Relaxed structures: amorphous Hf49Si30Nb16Ta5 oxide

A learned potential made each cell by melting and quenching, and DFT then relaxed it at 0 K.

A cell of the glass, with its volume free (Hf16Nb5O67Si10Ta), relaxed in r2SCAN+rVV10:
99
Lattice="11.1503 0 0 0 11.1503 0 0 0 11.1503" pbc="T T T"
Hf 7.702 4.534 0.07
O 4.791 0.668 0.215
O 9.337 3.419 0.238
Hf 2.815 7.666 0.312
O 8.154 8.398 0.251
O 6.312 3.215 0.41
O 10.66 9.386 0.534
O 2.179 9.628 0.474
Nb 0.683 10.806 0.709
O 4.823 6.728 0.904
Si 7.779 9.863 0.966
O 6.18 9.56 1.242
Hf 2.457 4.415 1.304
Hf 3.995 10.363 1.348
O 10.518 1.007 1.466
O 2.337 0.597 1.599
O 4.02 3.023 1.721
O 2.207 6.378 1.669
O 7.658 5.433 1.815
O 3.652 8.504 2.047
O 8.621 10.277 2.291
O 1.351 3.557 2.592
Nb 4.258 6.868 2.92
O 0.493 10.378 2.877
Nb 9.982 0.281 3.066
O 3.754 5.043 3.05
Si 7.234 5.528 3.348
O 4.038 10.714 3.398
O 6.062 6.656 3.478
Hf 2.091 0.436 3.584
Hf 4.596 3.202 3.682
O 8.78 1.484 3.822
O 6.665 4.067 3.897
O 0.451 1.66 4.041
Si 0.637 3.288 4.002
O 10.37 4.07 3.961
O 5.877 1.717 4.322
O 3.292 1.838 4.292
O 8.51 5.91 4.26
O 3.695 7.779 4.418
Si 9.627 5.023 5.043
Hf 7.603 2.506 5.058
O 10.319 10.741 5.227
Hf 4.829 0.148 5.26
O 1.485 3.871 5.263
O 1.94 10.339 5.285
O 4.142 4.112 5.463
O 6.815 10.888 5.698
O 10.589 5.991 5.849
O 8.868 3.968 6.026
Si 2.683 4.678 6.015
O 2.474 6.254 6.022
O 8.834 8.877 6.001
Si 0.485 10.226 6.048
Hf 2.674 8.243 6.052
O 0.53 8.592 6.3
Nb 8.499 10.692 6.398
O 8.871 1.453 6.535
O 4.275 9.544 6.516
O 4.355 1.307 6.711
O 6.778 2.861 6.877
Hf 9.871 7.504 6.897
O 8.096 6.555 7.231
Hf 4.853 3.125 7.333
O 2.91 4.092 7.543
O 0.515 10.969 7.482
O 5.434 5.206 7.622
Hf 8.664 3.024 7.976
O 2.73 8.023 8.117
O 8.396 10.469 8.249
O 0.994 5.756 8.372
Nb 6.735 6.154 8.393
O 1.573 2.026 8.453
Hf 4.449 9.641 8.58
Si 1.463 0.445 8.672
O 9.909 8.137 8.759
O 2.875 10.827 8.784
O 5.879 7.916 8.873
O 10.51 3.686 9.035
O 7.736 4.45 9.017
Si 1.923 6.886 9.011
O 5.984 10.812 9.009
Hf 1.617 3.87 9.101
O 7.916 1.678 9.179
O 4.975 2.629 9.21
Si 7.491 0.142 9.376
O 3.051 6.217 9.987
O 0.654 0.281 10.09
O 1.036 7.648 10.222
O 6.881 6.207 10.382
O 2.993 3.453 10.637
Si 10.389 4.308 10.581
Hf 10.107 7.796 10.595
O 4.314 8.987 10.597
O 9.719 5.811 10.7
O 7.919 10.932 10.905
Ta 4.688 2.472 11.045
O 0.786 4.382 11.044
Hf 6.032 7.903 11.003

A cell of the glass, with its volume free (Hf15Nb6O68Si9Ta2), relaxed in r2SCAN+rVV10:
100
Lattice="11.0385 0 0 0 11.0385 0 0 0 11.0385" pbc="T T T"
Hf 9.51 8.467 0.007
O 0.432 8.852 0.213
O 2.831 3.898 0.301
O 10.222 6.522 0.379
O 5.85 4.23 0.933
O 9.474 1.637 1
Si 8.696 0.247 1.185
O 1.163 2.22 1.183
Hf 2.033 8.487 1.263
O 2.354 6.487 1.6
Hf 5.305 0.106 1.671
O 8.553 7.793 1.737
O 4.754 1.99 1.793
O 10.959 4.54 1.756
O 7.295 0.617 1.971
Hf 2.034 4.599 2.108
O 3.847 9.813 2.13
Si 5.229 3.464 2.192
Nb 10.007 6.274 2.162
Hf 10.599 2.589 2.307
O 9.53 10.345 2.282
O 8.174 5.441 2.709
O 5.662 6.416 2.704
O 6.268 9.174 2.688
O 3.998 4.315 2.806
O 0.214 7.494 2.849
O 1.426 9.7 2.853
Nb 7.133 7.566 3.059
O 6.415 3.377 3.373
O 8.765 2.812 3.453
O 1.101 3.298 3.694
Si 7.899 4.185 3.722
O 5.439 0.26 3.824
O 10.855 0.982 3.751
Si 9.894 10.704 3.794
Hf 4.19 6.116 4.019
O 3.079 7.965 4.001
Hf 4.625 9.406 3.99
O 10.372 5.434 4.059
O 2.219 5.46 4.063
Hf 7.086 1.34 4.169
Ta 1.25 8.623 4.348
O 8.138 7.929 4.54
O 10.454 9.477 4.701
O 8.527 10.975 4.678
O 5.466 7.727 4.862
Nb 0.673 4.903 5.109
O 7.963 4.627 5.245
Hf 0.889 1.901 5.298
O 2.74 1.079 5.447
O 5.024 5.077 5.42
O 10.506 3.353 5.638
O 0.887 7.031 5.58
O 1.849 9.703 5.775
O 6.702 1.666 5.989
Nb 8.851 9.2 6.14
O 4.451 9.781 6.054
O 1.978 3.513 6.305
O 11.014 0.961 6.744
O 9.645 7.612 6.733
O 7.124 9.295 6.747
Ta 3.049 10.872 6.841
Hf 9.044 4.214 6.936
O 10.972 5.329 6.95
Hf 5.523 8.142 6.929
Si 0.056 6.96 7.022
Hf 5.35 4.942 7.295
O 3.962 6.7 7.377
O 4.398 3.13 7.454
O 9.619 10.127 7.495
Si 2.798 2.927 7.551
O 6.992 3.801 7.569
O 6.621 6.593 7.827
O 2.405 1.43 8.015
Hf 6.36 1.81 7.994
O 9.663 2.766 8.125
O 4.756 0.362 8.159
O 0.916 7.613 8.169
Nb 9.91 0.949 8.31
O 9.007 5.597 8.327
O 2.522 9.853 8.363
O 7.983 0.852 8.484
O 4.795 8.727 8.688
Hf 2.818 7.773 8.771
O 2.324 3.662 8.988
Si 7.8 6.363 9.012
O 4.7 4.799 9.575
O 8.295 7.748 9.648
O 0.148 1.038 9.712
Nb 4.242 10.315 9.741
O 6.194 2.68 9.852
O 2.495 6.18 9.891
Si 3.105 4.743 10
O 7.134 5.351 10.104
Hf 1.777 1.926 10.393
Si 6.069 4.176 10.387
O 3.189 8.786 10.618
O 3.158 0.581 10.67
O 5.686 10.492 10.846
O 8.675 10.307 10.96

A cell of the glass, with its volume free (Hf16Nb4O67Si10Ta2), relaxed in r2SCAN+rVV10:
99
Lattice="10.781 0 0 0 10.781 0 0 0 10.781" pbc="T T T"
O 6.287 6.729 0.022
Si 3.664 0.767 0.065
O 8.108 8.863 0.109
O 10.555 9.768 0.186
O 0.231 3.349 0.335
Ta 6.415 9.981 0.253
Hf 0.936 1.535 0.643
O 3.33 7.877 0.702
Hf 1.53 8.666 0.673
O 2.364 10.703 0.659
Nb 8.019 6.655 0.792
O 4.238 4.876 0.947
O 4.984 0.489 0.979
O 0.877 6.745 1.044
Hf 6.234 4.055 1.244
Hf 4.857 7.009 1.511
O 9.634 5.397 1.591
O 5.799 8.74 1.568
O 9.923 1.04 1.683
O 7.528 2.563 1.817
Hf 9.261 9.672 1.761
O 7.447 10.716 1.782
O 6.697 5.7 2.211
O 5.012 2.837 2.302
O 8.815 7.655 2.259
O 2.038 2.199 2.369
O 0.354 8.761 2.445
Si 8.905 2.028 2.535
Hf 3.212 3.876 2.596
O 1.294 4.704 2.805
Hf 10.661 6.656 2.845
Hf 6.107 1.204 2.936
O 9.813 3.22 3.026
O 3.809 5.991 3.185
O 4.152 8.451 3.634
O 4.223 0.429 3.72
O 8.164 1.325 3.809
Si 0.283 3.848 3.796
O 9.348 9.88 3.774
O 1.642 7.375 4.017
O 1.599 10.602 3.976
Si 3.225 7.155 4.144
O 6.374 10.123 4.249
Si 4.769 9.818 4.342
O 3.551 3.354 4.494
O 10.433 5.2 4.475
Hf 0.391 9.25 4.594
Hf 2.36 1.462 4.663
O 6.064 2.326 4.686
O 0.887 2.8 4.822
O 9.888 7.506 4.833
Hf 8.222 10.657 5.234
O 3.624 7.016 5.735
O 4.403 9.559 5.925
Ta 4.954 2.989 5.96
O 10.023 10.131 6.086
O 3.778 1.476 6.215
Nb 10.197 6.238 6.178
O 5.359 4.895 6.296
O 1.481 8.724 6.357
O 1.513 0.781 6.581
O 8.584 1.348 6.586
O 9.001 4.876 6.713
Si 4.179 8.186 6.701
O 1.195 5.918 6.764
O 6.919 10.06 7.051
O 5.707 7.543 7.171
Hf 10.488 0.839 7.47
O 5.921 2.275 7.456
O 10.569 2.822 7.456
Si 5.545 5.812 7.596
O 10.321 7.578 7.596
Nb 1.58 7.565 7.726
Si 9.524 3.889 7.919
O 3.298 3.288 8.049
Si 6.705 8.739 8.016
Hf 7.314 1.073 8.146
Hf 2.744 1.412 8.083
O 3.372 8.255 8.07
O 6.927 5.426 8.322
O 8.042 7.987 8.27
O 8.18 3.153 8.639
O 4.331 5.77 8.622
O 9.221 10.602 8.695
O 10.132 4.892 9.003
O 1.023 1.144 9.23
O 3.927 0.353 9.3
Hf 9.639 8.701 9.326
O 5.886 9.158 9.327
Si 7.144 4.229 9.372
O 1.026 8.28 9.445
Hf 3.58 4.292 9.744
O 7.021 0.751 10.041
O 5.754 3.631 9.969
O 1.85 5.2 10.012
O 9.493 6.848 10.34
O 3.074 2.328 10.723
O 7.882 4.676 10.746
Nb 0.072 5.198 10.754

A cell of the glass, with its volume free (Hf16Nb5O67Si10Ta), relaxed in r2SCAN+rVV10:
99
Lattice="10.8738 0 0 0 10.8738 0 0 0 10.8738" pbc="T T T"
Hf 6.53 8.638 0.142
Hf 5.511 5.505 0.182
O 8.501 2.172 0.633
O 4.874 1.256 0.687
Si 9.711 3.229 0.651
O 7.24 6.623 0.849
O 9.705 7.175 0.76
O 9.142 4.641 1.191
O 7.378 10.08 1.154
Nb 0.864 0.632 1.316
Hf 7.044 1.128 1.309
O 2.018 7.49 1.331
Si 8.659 6.142 1.48
O 2.27 1.9 1.606
O 5.211 8.11 1.575
O 10.842 2.627 1.684
O 1.922 10.009 1.857
O 5.172 5.15 2.02
O 10.199 0.114 2.284
Si 1.923 8.526 2.564
Hf 3.963 1.655 2.69
O 5.988 2.291 2.721
O 4.764 10.674 2.793
O 8.557 6.228 3.126
Hf 1.366 3.153 3.215
O 3.408 3.649 3.198
O 0.511 4.943 3.234
Nb 5.113 8.956 3.258
O 8.182 1.385 3.352
O 0.614 8.406 3.514
O 3.182 8.255 3.585
Si 9.658 0.73 3.704
O 6.967 9.147 3.695
Hf 4.663 5.102 3.903
O 2.533 1.395 4.085
O 10.747 1.837 4.247
O 5.582 6.952 4.21
Nb 6.757 2.296 4.532
Hf 7.521 7.518 4.525
Hf 10.143 5.573 4.559
O 9.456 10.342 4.701
O 6.13 4.032 4.766
O 9.599 7.469 5.015
O 5.442 1.251 5.114
O 3.128 5.889 5.081
O 1.622 3.51 5.235
Ta 10.804 9.032 5.23
O 4.632 9.452 5.221
O 1.096 10.521 5.369
O 9.03 4.174 5.47
Hf 1.454 1.508 5.892
Hf 3.464 7.886 5.877
O 8.029 1.888 6.108
O 0.35 5.652 6.233
O 1.389 8.206 6.249
O 7.548 7.831 6.421
Nb 2.035 4.936 6.5
Si 9.123 3.041 6.61
Hf 4.564 0.015 6.675
O 3.355 1.678 6.732
O 10.541 2.388 7.006
O 4.998 7.322 7.016
O 3.977 4.379 7.142
O 10.15 9.235 7.269
O 3.28 9.48 7.317
O 6.412 10.668 7.31
O 2.569 6.517 7.605
O 1.797 3.507 7.838
O 6.584 5.287 7.78
O 1.223 0.465 7.87
O 5.999 2.71 8.143
O 8.398 3.346 8.089
Hf 1.435 9.358 8.053
Hf 7.431 1.133 8.163
Hf 7.427 7.106 8.175
Hf 4.356 6.036 8.332
Nb 3.732 2.842 8.471
Si 6.933 3.966 8.634
O 9.184 0.317 8.708
Si 9.337 9.582 8.666
O 4.352 0.875 8.808
Hf 0.64 2.118 8.975
O 9.178 6.567 9.029
O 7.888 8.926 9.145
O 4.468 4.252 9.627
O 5.916 7.046 9.605
O 10.425 8.828 9.671
O 2.497 2.345 9.765
O 2.232 8.71 9.753
O 6.698 0.873 10.029
O 10.397 3.316 10.074
O 0.85 6.558 10.058
Si 10.239 7.2 10.086
Si 5.093 0.426 10.171
O 6.94 4.298 10.209
O 3.569 6.447 10.332
O 5.064 9.707 10.266
O 0.474 0.612 10.449
Si 2.222 7.327 10.592

A cell of the glass, with its volume free (Hf15Nb6O68Si9Ta2), relaxed in r2SCAN+rVV10:
100
Lattice="10.8276 0 0 0 10.8276 0 0 0 10.8276" pbc="T T T"
O 1.572 4.745 0.013
O 3.536 9.453 0.036
O 5.192 7.544 0.174
O 2.579 7.033 0.447
O 6.412 9.919 0.454
O 7.22 2.845 0.686
Si 3.777 8.094 0.828
O 7.404 5.441 0.87
Si 10.346 8.66 0.922
O 0.314 10.081 0.875
Si 0.025 0.882 0.997
O 9.298 1.161 1.082
O 8.779 8.938 1.109
O 2.804 0.671 1.173
Si 7.355 9.467 1.674
O 4.454 5.152 1.772
Hf 2.374 5.362 1.833
Hf 6.064 6.467 1.772
O 0.08 7.791 2.192
Hf 7.981 1.976 2.309
O 0.717 1.453 2.37
O 3.969 7.989 2.405
O 2.495 3.575 2.595
O 6.797 8.232 2.602
O 0.489 5.178 2.686
O 7.606 10.716 2.747
O 4.394 1.634 3.063
O 9.35 3.336 3.076
Hf 4.654 3.514 3.1
O 8.923 6.163 3.073
Si 10.455 6.509 3.076
Hf 2.739 0.561 3.161
O 6.654 3.348 3.203
Hf 0.592 3.144 3.548
O 6.415 5.934 3.718
O 2.679 6.283 3.837
O 1.81 9.524 3.767
O 4.377 10.199 4.01
O 10.258 10.301 4.037
Hf 7.978 4.635 4.051
Hf 3.396 8.32 4.379
O 1.91 1.739 4.52
O 8.221 1.536 4.575
O 0.16 7.02 4.551
Nb 8.479 10.459 4.658
O 4.137 4.28 4.798
Si 2.796 5.155 5.045
Hf 7.066 7.461 5.003
O 8.892 8.542 5.012
Nb 0.278 8.809 5.017
O 1.503 4.191 5.163
O 6.641 9.578 5.182
O 4.917 7.341 5.339
O 10.562 2.547 5.403
Si 5.223 10.402 5.425
O 8.258 5.958 5.587
O 7.627 3.628 5.896
O 2.004 8.348 5.907
O 5.771 0.912 6.153
O 4.103 9.659 6.31
O 9.186 0.175 6.38
Nb 1.513 2.15 6.434
Nb 8.91 2.336 6.452
O 3.04 5.925 6.454
O 3.367 2.262 6.588
O 1.365 0.204 6.685
O 10.689 8.828 6.981
O 6.576 7.053 7.062
Nb 4.72 6.551 7.195
O 5.438 4.79 7.332
Hf 7.626 5.156 7.481
O 9.362 3.96 7.642
Si 6.283 1.039 7.734
Hf 2.585 9.406 7.662
O 7.798 1.646 7.818
O 10.542 1.878 7.885
O 1.706 3.424 7.966
Hf 10.433 10.686 7.998
Hf 3.924 3.372 8.152
O 8.824 6.677 8.255
O 4.274 8.027 8.386
O 6.388 10.379 8.363
O 5.412 2.156 8.456
Ta 10.281 7.669 8.638
O 1.624 7.777 8.617
O 0.353 5.642 8.741
O 3.821 10.66 8.833
O 3.587 5.392 8.914
Hf 10.752 3.609 9.138
O 9.49 9.354 9.107
O 1.34 10.349 9.063
O 7.155 4.508 9.301
Ta 2.019 6.123 9.574
Hf 5.29 9.407 9.664
O 3.232 2.31 9.785
Nb 2.574 0.665 10.2
O 0.677 1.601 10.482
O 9.409 3.952 10.525
O 10.645 7.595 10.55
Si 7.794 4.151 10.734

A cell of the glass, with its volume free (Hf16Nb5O67Si10Ta), relaxed in r2SCAN+rVV10:
99
Lattice="11.1966 0 0 0 11.1966 0 0 0 11.1966" pbc="T T T"
O 9.528 1.79 0.015
O 1.678 4.204 0.02
O 5.6 3.887 0.314
O 6.915 1.551 0.73
Nb 3.75 9.58 0.716
O 2.491 10.819 0.85
O 10.707 4.353 0.907
O 10.471 9.449 0.933
Hf 8.886 4.997 1
O 7.244 8.716 0.952
Nb 7.043 10.547 0.967
O 0.732 1.644 1.124
O 3.369 5.317 1.308
O 3.833 2.335 1.409
Hf 1.213 5.455 1.532
O 0.165 7.246 1.755
O 5.207 10.477 1.788
Hf 10.197 0.801 1.874
Hf 5.934 2.837 2.143
O 8.392 11 2.103
Hf 2.393 1.206 2.22
O 3.395 8.542 2.244
O 7.699 3.912 2.336
O 5.527 6.694 2.288
O 8.474 6.377 2.409
Si 4.327 5.643 2.607
Hf 7.097 7.749 2.7
Nb 10.989 8.907 2.871
O 0.231 10.773 2.94
O 1.152 4.467 3.134
O 10.019 2.156 3.17
O 5.001 4.301 3.17
O 5.847 1.312 3.414
O 3.238 6.391 3.575
Si 2.936 7.982 3.706
O 9.409 8.733 3.713
O 3.125 11.125 3.658
O 6.552 9.338 3.806
O 1.875 2.108 3.918
O 1.353 8.355 3.871
Hf 8.089 5.092 4.048
Hf 5.115 10.842 4.045
Hf 0.084 3.235 4.271
O 9.904 4.738 4.32
O 7.446 6.976 4.738
O 3.82 8.667 4.898
O 7.303 3.783 5.251
Hf 2.136 0.758 5.511
Hf 7.527 8.866 5.627
O 0.206 1.549 5.679
O 4.285 0.665 5.807
O 1.998 6.726 5.833
O 6.454 10.695 5.876
O 0.399 4.093 6.21
O 1.8 10.144 6.286
Si 5.636 0.627 6.746
Si 7.533 3.151 6.694
Hf 2.775 8.531 6.667
O 6.424 2 6.838
O 9.165 8.921 6.763
O 9.038 2.654 7.014
Ta 1.061 5.708 6.99
O 6.411 8.09 7.027
O 10.738 6.794 7.201
O 4.719 5.896 7.348
O 2.159 1.709 7.37
Hf 10.957 2.477 7.437
O 7.098 4.404 7.711
O 2.421 4.643 7.801
Nb 6.62 6.403 7.846
Si 9.67 7.832 7.844
O 4.094 9.074 8.016
O 8.439 6.849 8.215
O 5.29 0.223 8.259
O 1.951 7.342 8.278
Si 3.846 5.055 8.393
Si 2.023 1.186 8.9
O 11.121 3.836 8.92
Si 4.316 10.35 8.967
O 0.362 1.233 9.088
O 4.541 3.763 9.111
O 10.347 8.471 9.203
O 2.821 11.005 9.16
O 7.42 2.17 9.405
O 6.21 6.106 9.564
Hf 6.6 3.961 9.745
O 3.428 5.851 9.81
Si 2.368 7.103 9.831
O 2.414 2.246 10.067
O 4.988 10.09 10.438
O 8.3 4.419 10.498
O 7.908 10.975 10.512
Hf 0.261 2.894 10.64
O 1.002 6.735 10.645
O 2.984 8.35 10.633
Si 8.009 1.417 10.672
Nb 10.617 7.919 11.017
Hf 3.596 3.692 11.057
O 9.248 6.826 11.182
